Relaxed structures: R-3 Mo3Te4(11-20) on P-4m2 AlGaAs2(100) [zincblende (110)]

1 cell of Mo3Te4(11-20) on 3 of AlGaAs2(100), with [1-10-1] along [011]; the film is strained by +1.8% and −4.4% in the plane and +1.1% along its normal. The learned potential PET-MAD placed the film on the substrate, for up to three pairs of terminations. DFT then relaxed up to 6 Å on each side of the interface, with the rest of the substrate held and the rest of the film rigid, and the same atoms of each slab alone.

The interface (18 Al, 36 As, 18 Ga, 18 Mo and 24 Te atoms), relaxed in r2SCAN+rVV10:
114
Lattice="3.9959 5.6719 0 -7.9918 5.6719 0 0 0 53.76" pbc="T T F"
As -2.001 4.082 6.834
As 1.995 4.082 6.834
As -2.001 9.754 6.834
Ga -3.999 5.254 7.526
Ga -0.003 5.254 7.526
Ga -3.999 10.925 7.526
Al -1.998 2.846 8.965
Al 1.998 2.847 8.965
Al -1.998 8.518 8.965
As -0.002 1.431 9.083
As -3.998 7.103 9.083
As -0.002 7.103 9.083
As -1.995 4.216 11.038
As 2.001 4.216 11.038
As -1.995 9.888 11.038
Ga -3.992 5.654 11.081
Ga 0.003 5.654 11.081
Ga -3.992 11.325 11.081
As 0 1.421 13.059
Al -1.998 2.836 13.059
Al 1.998 2.836 13.059
As -3.996 7.093 13.059
As 0 7.093 13.059
Al -1.998 8.508 13.059
Ga 0 0 15.057
As -1.998 4.251 15.057
As 1.998 4.251 15.057
Ga -3.996 5.672 15.057
Ga 0 5.672 15.057
As -1.998 9.923 15.057
As 0 1.421 17.055
Al -1.998 2.836 17.055
Al 1.998 2.836 17.055
As -3.996 7.093 17.055
As 0 7.093 17.055
Al -1.998 8.508 17.055
Ga 0 0 19.053
As -1.998 4.251 19.053
As 1.998 4.251 19.053
Ga -3.996 5.672 19.053
Ga 0 5.672 19.053
As -1.998 9.923 19.053
As 0 1.421 21.051
Al -1.998 2.836 21.051
Al 1.998 2.836 21.051
As -3.996 7.093 21.051
As 0 7.093 21.051
Al -1.998 8.508 21.051
Ga 0 0 23.049
As -1.998 4.251 23.049
As 1.998 4.251 23.049
Ga -3.996 5.672 23.049
Ga 0 5.672 23.049
As -1.998 9.923 23.049
As 0.002 1.471 24.952
Al -5.965 8.51 25.03
Al -2.033 2.856 25.078
As -3.99 7.08 25.072
As -0.004 7.061 25.092
Al -1.985 8.512 25.066
Ga -7.971 5.674 26.862
As 2.023 4.271 27.015
As -5.965 4.247 27.112
As -2.038 4.279 27.092
Ga -0.006 5.665 27.144
Ga -3.989 5.76 27.162
As 0.092 1.747 28.597
Al -1.99 8.078 28.764
Al -5.703 8.534 29.007
Al -2.128 2.786 29.051
As 0.053 6.86 29.291
As -3.974 6.877 29.363
Te 3.522 5.529 30.237
Te 1.379 3.374 31.562
Te -2.412 3.258 31.731
Mo 1.335 6.122 31.808
Mo -0.437 1.59 32.773
Mo -4.481 10.301 32.759
Te -0.977 6.153 33.193
Te -6.173 5.792 33.428
Mo 1.228 4.71 34.123
Mo 1.269 7.289 34.245
Te -4.655 8.709 34.907
Mo 3.518 5.868 35.01
Te -0.611 2.95 35.216
Te -4.586 3.488 35.414
Te 1.351 5.781 36.653
Te -2.626 6.309 36.744
Mo -2.781 9.046 37.061
Te -6.676 6.134 37.27
Mo -0.481 7.647 37.75
Mo -4.486 4.597 37.989
Te -2.216 3.206 38.65
Te -5.044 8.944 38.604
Mo -2.769 7.549 39.261
Mo -2.782 10.165 39.511
Te -0.585 6.012 39.993
Mo -0.481 8.768 40.196
Te -4.625 5.828 40.512
Te -0.62 0.687 40.601
Te -2.636 8.596 41.838
Te 1.355 3.46 41.891
Mo 1.195 6.195 42.238
Te -2.691 3.329 42.471
Mo -4.48 10.438 42.917
Mo -0.485 1.739 43.178
Te -1.064 6.152 43.828
Te -6.196 5.996 43.871
Mo 1.246 4.682 44.416
Mo 1.241 7.293 44.619
Te -4.58 8.823 45.158
Mo 3.476 5.859 45.286
Te -0.584 2.931 45.781
Te 1.307 5.884 46.967

The strained slab of R-3 Mo3Te4(11-20) alone (18 Mo and 24 Te atoms), relaxed in r2SCAN+rVV10:
42
Lattice="3.9959 5.6719 0 -7.9918 5.6719 0 0 0 30.24" pbc="T T F"
Te -0.447 0.686 6.82
Te 1.343 3.643 7.954
Mo 1.382 6.367 8.43
Te -2.569 3.379 8.647
Mo -4.473 10.557 9.106
Mo -0.384 1.873 9.41
Te -0.927 6.185 9.776
Te -6.164 5.984 9.901
Mo 1.303 4.761 10.591
Mo 1.303 7.405 10.88
Te -4.493 8.835 11.208
Mo 3.578 5.951 11.53
Te -0.519 3.048 11.88
Te -4.575 3.58 11.918
Te 1.387 5.815 13.149
Te -2.589 6.344 13.24
Mo -2.745 9.08 13.557
Te -6.64 6.169 13.766
Mo -0.444 7.681 14.246
Mo -4.449 4.631 14.485
Te -2.179 3.24 15.146
Te -5.007 8.979 15.1
Mo -2.732 7.583 15.757
Mo -2.745 10.2 16.007
Te -0.549 6.046 16.49
Mo -0.445 8.803 16.692
Te -4.589 5.862 17.008
Te -0.583 0.722 17.097
Te -2.599 8.63 18.334
Te 1.391 3.494 18.388
Mo 1.232 6.23 18.734
Te -2.654 3.363 18.968
Mo -4.443 10.472 19.413
Mo -0.449 1.773 19.675
Te -1.027 6.187 20.325
Te -6.159 6.031 20.367
Mo 1.282 4.716 20.912
Mo 1.278 7.328 21.115
Te -4.543 8.858 21.654
Mo 3.512 5.894 21.783
Te -0.548 2.966 22.277
Te 1.344 5.918 23.463

The interface (18 Al, 36 As, 18 Ga, 18 Mo and 24 Te atoms), relaxed in r2SCAN+rVV10:
114
Lattice="3.9959 5.6719 0 -7.9918 5.6719 0 0 0 53.76" pbc="T T F"
As -0.009 1.241 6.832
As -4.005 6.913 6.832
As -0.009 6.913 6.832
Al -2.007 2.427 7.489
Al -6.002 8.099 7.489
Al -2.006 8.099 7.489
Ga 0 0.022 8.979
Ga -3.996 5.694 8.979
Ga 0 5.694 8.979
As -5.995 4.26 9.071
As -1.999 4.26 9.071
As 1.997 4.26 9.071
As -0.003 1.405 11.046
As -3.999 7.076 11.046
As -0.003 7.076 11.046
Al -2 2.828 11.071
Al -5.996 8.499 11.071
Al -2 8.499 11.071
Ga 0 0 13.056
As -1.998 4.251 13.056
As 1.998 4.251 13.056
Ga -3.996 5.672 13.056
Ga 0 5.672 13.056
As -1.998 9.923 13.056
As 0 1.421 15.054
Al -1.998 2.836 15.054
Al 1.998 2.836 15.054
As -3.996 7.093 15.054
As 0 7.093 15.054
Al -1.998 8.508 15.054
Ga 0 0 17.052
As -1.998 4.251 17.052
As 1.998 4.251 17.052
Ga -3.996 5.672 17.052
Ga 0 5.672 17.052
As -1.998 9.923 17.052
As 0 1.421 19.05
Al -1.998 2.836 19.05
Al 1.998 2.836 19.05
As -3.996 7.093 19.05
As 0 7.093 19.05
Al -1.998 8.508 19.05
Ga 0 0 21.048
As -1.998 4.251 21.048
As 1.998 4.251 21.048
Ga -3.996 5.672 21.048
Ga 0 5.672 21.048
As -1.998 9.923 21.048
As 0 1.421 23.046
Al -1.998 2.836 23.046
Al 1.998 2.836 23.046
As -3.996 7.093 23.046
As 0 7.093 23.046
Al -1.998 8.508 23.046
As -1.996 4.294 24.963
Ga 0.022 5.673 25.02
As 1.994 4.239 25.074
Ga -7.982 5.67 25.057
Ga -4.027 5.686 25.064
As -1.999 9.892 25.091
Al -1.968 2.828 26.89
As -4.035 7.148 27.045
As 0.034 7.111 27.001
As 0.03 1.399 27.11
Al -1.989 8.496 27.14
Al 1.99 2.916 27.16
As -1.946 4.598 28.577
Ga -3.973 10.891 28.748
Ga 0.266 5.629 28.942
Ga -4.16 5.667 29.003
As -1.932 9.677 29.294
As 2.03 4.034 29.368
Te -2.476 2.745 30.248
Te -0.616 6.226 31.542
Te -4.391 6.088 31.712
Mo -0.675 8.971 31.809
Mo -2.486 1.794 32.754
Mo -2.429 4.436 32.762
Te -2.978 8.984 33.203
Te -0.18 2.961 33.417
Mo -0.768 7.541 34.118
Mo -4.728 4.447 34.257
Te 1.344 5.87 34.898
Mo -2.473 3.029 35.002
Te -2.607 5.782 35.208
Te -6.58 6.324 35.409
Te -0.643 8.614 36.648
Te -4.62 9.143 36.739
Mo 3.217 6.207 37.056
Te -0.678 3.296 37.265
Mo -6.471 4.808 37.745
Mo -6.48 7.43 37.984
Te -4.21 6.039 38.645
Te 0.954 6.106 38.599
Mo 3.229 4.71 39.256
Mo -0.78 1.655 39.507
Te -2.579 8.845 39.989
Mo -6.471 5.929 40.191
Te 1.373 2.989 40.507
Te -2.614 3.521 40.596
Te 3.362 5.757 41.834
Te -0.639 6.293 41.887
Mo -0.799 9.029 42.233
Te -4.685 6.162 42.467
Mo -2.478 1.927 42.913
Mo -2.479 4.572 43.174
Te -3.057 8.986 43.824
Te -0.198 3.158 43.866
Mo -0.748 7.515 44.411
Mo -4.748 4.455 44.614
Te 1.418 5.985 45.153
Mo -2.514 3.021 45.282
Te -2.578 5.765 45.776
Te -0.687 8.717 46.962
